Relaxed structures: Pm-3n Nb3Pt(100) on I-43d Sc4C3(100)

2 cells of Nb3Pt(100) on 1 of Sc4C3(100), with [01-1] along [001]; the film is strained by −1.4% and −1.4% in the plane and +1.4% along its normal. The learned potential PET-MAD placed the film on the substrate, for up to three pairs of terminations. DFT then relaxed up to 6 Å on each side of the interface, with the rest of the substrate held and the rest of the film rigid, and the same atoms of each slab alone.

The interface (39 C, 30 Nb, 10 Pt and 52 Sc atoms), relaxed in r2SCAN+rVV10:
131
Lattice="7.1939 0 0 0 7.1939 0 0 0 50.4" pbc="T T F"
Sc 4.596 5.799 7.183
Sc 6.258 2.552 7.652
C 6.369 4.834 7.726
C 5.186 0.572 8.062
Sc 0.075 6.89 8.33
Sc 3.024 0.51 8.679
C 0.979 1.895 8.685
C 2.951 5.465 8.853
Sc 3.402 3.326 9.287
Sc 0.572 4.153 9.317
C 5.487 3.534 10.06
Sc 5.117 5.691 10.197
Sc 5.674 1.403 10.362
C 0.059 6.432 10.563
C 3.502 1.034 10.736
Sc 1.334 1.522 10.974
Sc 2.224 5.861 11.046
C 1.806 3.689 11.445
Sc 3.946 3.263 12.114
Sc 6.796 3.943 12.097
C 4.542 5.431 12.431
C 6.366 1.784 12.511
Sc 3.958 0.361 12.816
Sc 6.833 6.833 12.816
C 1.798 0 13.355
Sc 1.437 2.16 13.893
Sc 2.16 5.034 13.893
C 3.597 2.698 14.254
C 0 4.496 14.254
Sc 5.757 2.16 14.615
Sc 5.034 5.034 14.615
C 5.395 0 15.153
Sc 3.236 0.361 15.691
Sc 0.361 6.833 15.691
C 0.899 1.798 16.052
C 2.698 5.395 16.052
Sc 3.236 3.236 16.413
Sc 0.361 3.958 16.413
C 5.395 3.597 16.952
Sc 5.757 1.437 17.49
Sc 5.034 5.757 17.49
C 3.597 0.899 17.851
C 0 6.295 17.851
Sc 1.437 1.437 18.212
Sc 2.16 5.757 18.212
C 1.798 3.597 18.75
Sc 3.958 3.236 19.288
Sc 6.833 3.958 19.288
C 6.295 1.798 19.649
C 4.496 5.395 19.649
Sc 3.958 0.361 20.01
Sc 6.833 6.833 20.01
C 1.798 0 20.549
Sc 1.437 2.16 21.087
Sc 2.16 5.034 21.087
C 3.597 2.698 21.448
C 0 4.496 21.448
Sc 5.757 2.16 21.809
Sc 5.034 5.034 21.809
C 5.395 0 22.347
Sc 3.236 0.361 22.885
Sc 0.361 6.833 22.885
C 0.899 1.798 23.246
C 2.698 5.395 23.246
Sc 3.236 3.236 23.607
Sc 0.361 3.958 23.607
C 5.395 3.597 24.145
Sc 5.757 1.437 24.683
Sc 5.034 5.757 24.683
C 7.186 6.25 25.001
C 3.611 0.879 25.077
Sc 1.446 1.429 25.381
Sc 2.159 5.782 25.402
C 1.822 3.607 25.971
Sc 4.016 3.201 26.373
Sc 6.865 3.956 26.479
C 6.44 1.802 26.802
C 4.552 5.375 26.876
Sc 6.767 6.822 27.128
Sc 3.893 0.292 27.428
C 1.724 7.058 27.635
Sc 1.467 2.076 28.149
Sc 2.249 4.912 28.172
C 3.685 2.7 28.432
C 0.112 4.323 28.713
Sc 5.841 2.071 28.956
Sc 5.112 4.923 29.05
C 5.463 7.112 29.389
Sc 0.518 6.754 29.907
C 0.859 1.782 30.358
Sc 3.294 2.459 30.479
Nb 0.612 3.847 30.705
Nb 4.753 6.95 31.386
Pt 5.387 4.192 31.795
Nb 2.74 5.217 31.793
Pt 1.967 0.605 31.949
Nb 6.509 1.581 32.004
Nb 0.044 5.942 32.993
Nb 3.707 2.413 33.12
Pt 5.467 0.571 34.348
Nb 6.423 3.346 34.343
Pt 1.888 4.205 34.317
Nb 4.624 5.15 34.348
Nb 1.024 1.543 34.406
Nb 2.825 6.925 34.386
Nb 3.724 2.425 35.644
Nb 0.124 6.024 35.617
Pt 1.911 0.617 36.951
Nb 6.406 1.521 36.954
Nb 1.016 3.321 36.952
Pt 5.508 4.214 36.951
Nb 2.809 5.118 36.954
Nb 4.613 6.918 36.952
Nb 3.708 2.42 38.219
Nb 0.111 6.017 38.219
Pt 5.509 0.619 39.507
Pt 1.912 4.215 39.507
Nb 1.013 1.516 39.576
Nb 6.403 3.32 39.58
Nb 4.61 5.113 39.576
Nb 2.806 6.916 39.58
Nb 3.71 2.422 40.828
Nb 0.113 6.019 40.828
Nb 6.388 1.509 42.061
Nb 1.027 3.341 42.062
Nb 2.791 5.106 42.061
Nb 4.624 6.937 42.062
Pt 1.912 0.629 42.163
Pt 5.508 4.226 42.163
Nb 3.709 2.432 43.266
Nb 0.112 6.029 43.266

The strained slab of Pm-3n Nb3Pt(100) alone (30 Nb and 10 Pt atoms), relaxed in r2SCAN+rVV10:
40
Lattice="7.1939 0 0 0 7.1939 0 0 0 25.6" pbc="T T F"
Nb 6.338 1.49 7.07
Nb 0.972 3.319 7.07
Nb 2.741 5.087 7.07
Nb 4.569 6.916 7.07
Pt 1.857 0.606 7.201
Pt 5.454 4.203 7.201
Nb 3.655 2.405 8.135
Nb 0.058 6.002 8.134
Pt 5.453 0.607 9.554
Nb 0.948 1.514 9.634
Nb 6.363 3.295 9.634
Pt 1.856 4.204 9.554
Nb 4.545 5.111 9.634
Nb 2.766 6.892 9.634
Nb 3.653 2.405 10.843
Nb 0.056 6.002 10.843
Pt 1.856 0.602 12.177
Nb 6.351 1.506 12.18
Nb 0.961 3.306 12.178
Pt 5.453 4.199 12.177
Nb 2.754 5.103 12.18
Nb 4.558 6.903 12.178
Nb 3.653 2.405 13.446
Nb 0.056 6.002 13.446
Pt 5.453 0.604 14.733
Pt 1.857 4.2 14.733
Nb 0.958 1.501 14.802
Nb 6.348 3.305 14.806
Nb 4.554 5.098 14.802
Nb 2.751 6.901 14.806
Nb 3.655 2.407 16.054
Nb 0.058 6.004 16.054
Nb 6.333 1.494 17.288
Nb 0.972 3.325 17.289
Nb 2.736 5.091 17.288
Nb 4.569 6.922 17.289
Pt 1.856 0.614 17.39
Pt 5.453 4.211 17.39
Nb 3.654 2.417 18.492
Nb 0.057 6.014 18.492

The interface (39 C, 30 Nb, 10 Pt and 52 Sc atoms), relaxed in r2SCAN+rVV10:
131
Lattice="7.1939 0 0 0 7.1939 0 0 0 50.4" pbc="T T F"
Sc 4.596 5.799 7.505
Sc 6.258 2.552 7.974
C 6.369 4.834 8.048
C 5.186 0.572 8.384
Sc 0.075 6.89 8.652
Sc 3.024 0.51 9.001
C 0.979 1.895 9.007
C 2.951 5.465 9.175
Sc 3.402 3.326 9.609
Sc 0.572 4.153 9.639
C 5.487 3.534 10.382
Sc 5.117 5.691 10.519
Sc 5.674 1.403 10.684
C 0.059 6.432 10.885
C 3.502 1.034 11.058
Sc 1.334 1.522 11.296
Sc 2.224 5.861 11.368
C 1.806 3.689 11.767
Sc 3.946 3.263 12.436
Sc 6.796 3.943 12.419
C 6.366 1.784 12.833
C 4.542 5.431 12.753
Sc 3.958 0.361 13.138
Sc 6.833 6.833 13.138
C 1.798 0 13.677
Sc 1.437 2.16 14.215
Sc 2.16 5.034 14.215
C 3.597 2.698 14.576
C 0 4.496 14.576
Sc 5.757 2.16 14.937
Sc 5.034 5.034 14.937
C 5.395 0 15.475
Sc 3.236 0.361 16.013
Sc 0.361 6.833 16.013
C 0.899 1.798 16.374
C 2.698 5.395 16.374
Sc 3.236 3.236 16.735
Sc 0.361 3.958 16.735
C 5.395 3.597 17.273
Sc 5.757 1.437 17.812
Sc 5.034 5.757 17.812
C 3.597 0.899 18.173
C 0 6.295 18.173
Sc 1.437 1.437 18.534
Sc 2.16 5.757 18.534
C 1.798 3.597 19.072
Sc 3.958 3.236 19.61
Sc 6.833 3.958 19.61
C 6.295 1.798 19.971
C 4.496 5.395 19.971
Sc 3.958 0.361 20.332
Sc 6.833 6.833 20.332
C 1.798 0 20.87
Sc 1.437 2.16 21.409
Sc 2.16 5.034 21.409
C 3.597 2.698 21.77
C 0 4.496 21.77
Sc 5.757 2.16 22.131
Sc 5.034 5.034 22.131
C 5.395 0 22.669
Sc 3.236 0.361 23.207
Sc 0.361 6.833 23.207
C 0.899 1.798 23.568
C 2.698 5.395 23.568
Sc 3.236 3.236 23.929
Sc 0.361 3.958 23.929
C 5.395 3.597 24.467
Sc 5.757 1.437 25.005
Sc 5.034 5.757 25.005
C 3.596 0.883 25.355
C 7.189 6.326 25.371
Sc 1.449 1.446 25.705
Sc 2.15 5.77 25.667
C 1.799 3.608 26.272
Sc 6.787 4.005 26.818
Sc 3.983 3.186 26.874
C 6.257 1.853 27.186
C 4.511 5.354 27.169
Sc 3.99 0.286 27.512
Sc 6.809 6.906 27.547
C 1.815 0.018 28.102
Sc 2.209 4.931 28.342
Sc 1.315 2.208 28.5
C 0.093 4.429 28.969
C 3.414 2.987 29.125
Sc 4.961 5.065 29.447
C 5.327 0.072 29.516
Sc 5.817 2.299 29.471
Sc 3.157 0.856 30.23
Sc 0.67 6.35 30.213
C 0.706 1.695 30.762
Nb 2.048 3.556 31.061
Nb 5.665 0.072 31.534
Nb 6.737 2.69 32.591
Nb 3.072 6.13 32.551
Nb 1.301 0.88 32.683
Nb 4.875 4.449 32.722
Pt 3.98 1.807 32.759
Pt 0.3 5.393 32.75
Nb 2.171 3.611 33.875
Nb 5.783 0.029 34.099
Nb 3.088 0.883 35.239
Pt 0.402 1.796 35.274
Nb 4.869 2.704 35.302
Nb 6.697 4.456 35.275
Pt 3.987 5.397 35.284
Nb 1.306 6.256 35.272
Nb 2.193 3.573 36.571
Nb 5.795 7.177 36.617
Nb 1.288 0.884 37.874
Pt 3.988 1.779 37.878
Nb 6.684 2.677 37.877
Nb 4.885 4.481 37.874
Pt 0.391 5.376 37.878
Nb 3.087 6.274 37.877
Nb 2.186 3.579 39.22
Nb 5.783 7.176 39.22
Nb 3.084 0.884 40.436
Pt 0.389 1.781 40.424
Nb 4.884 2.686 40.438
Nb 6.681 4.481 40.436
Pt 3.986 5.378 40.424
Nb 1.287 6.283 40.438
Nb 2.184 3.586 41.906
Nb 5.781 7.183 41.906
Nb 1.265 0.901 42.941
Pt 3.979 1.784 42.897
Nb 6.706 2.65 42.942
Nb 4.862 4.498 42.941
Pt 0.383 5.381 42.897
Nb 3.11 6.247 42.942

The strained slab of Pm-3n Nb3Pt(100) alone (30 Nb and 10 Pt atoms), relaxed in r2SCAN+rVV10:
40
Lattice="7.1939 0 0 0 7.1939 0 0 0 25.6" pbc="T T F"
Nb 5.819 0.018 7.053
Nb 2.222 3.615 7.053
Pt 4.02 1.817 8.116
Pt 0.423 5.414 8.116
Nb 1.286 0.955 8.285
Nb 6.748 2.685 8.285
Nb 4.883 4.551 8.285
Nb 3.151 6.282 8.285
Nb 5.818 0.02 9.532
Nb 2.221 3.617 9.532
Nb 3.117 0.918 10.783
Nb 4.919 2.721 10.785
Nb 6.714 4.515 10.783
Nb 1.322 6.318 10.785
Pt 0.421 1.821 10.87
Pt 4.018 5.418 10.87
Nb 5.816 0.02 12.158
Nb 2.219 3.617 12.158
Nb 1.319 0.923 13.416
Pt 4.02 1.818 13.419
Nb 6.715 2.716 13.418
Nb 4.916 4.52 13.416
Pt 0.423 5.415 13.419
Nb 3.119 6.313 13.418
Nb 5.814 0.021 14.761
Nb 2.217 3.618 14.761
Nb 3.116 0.923 15.977
Pt 0.421 1.82 15.966
Nb 4.916 2.725 15.979
Nb 6.713 4.52 15.977
Pt 4.018 5.417 15.966
Nb 1.319 6.322 15.979
Nb 5.812 0.028 17.447
Nb 2.215 3.625 17.447
Pt 4.011 1.823 18.438
Pt 0.414 5.42 18.438
Nb 1.296 0.94 18.482
Nb 6.738 2.689 18.483
Nb 4.893 4.537 18.482
Nb 3.141 6.286 18.483
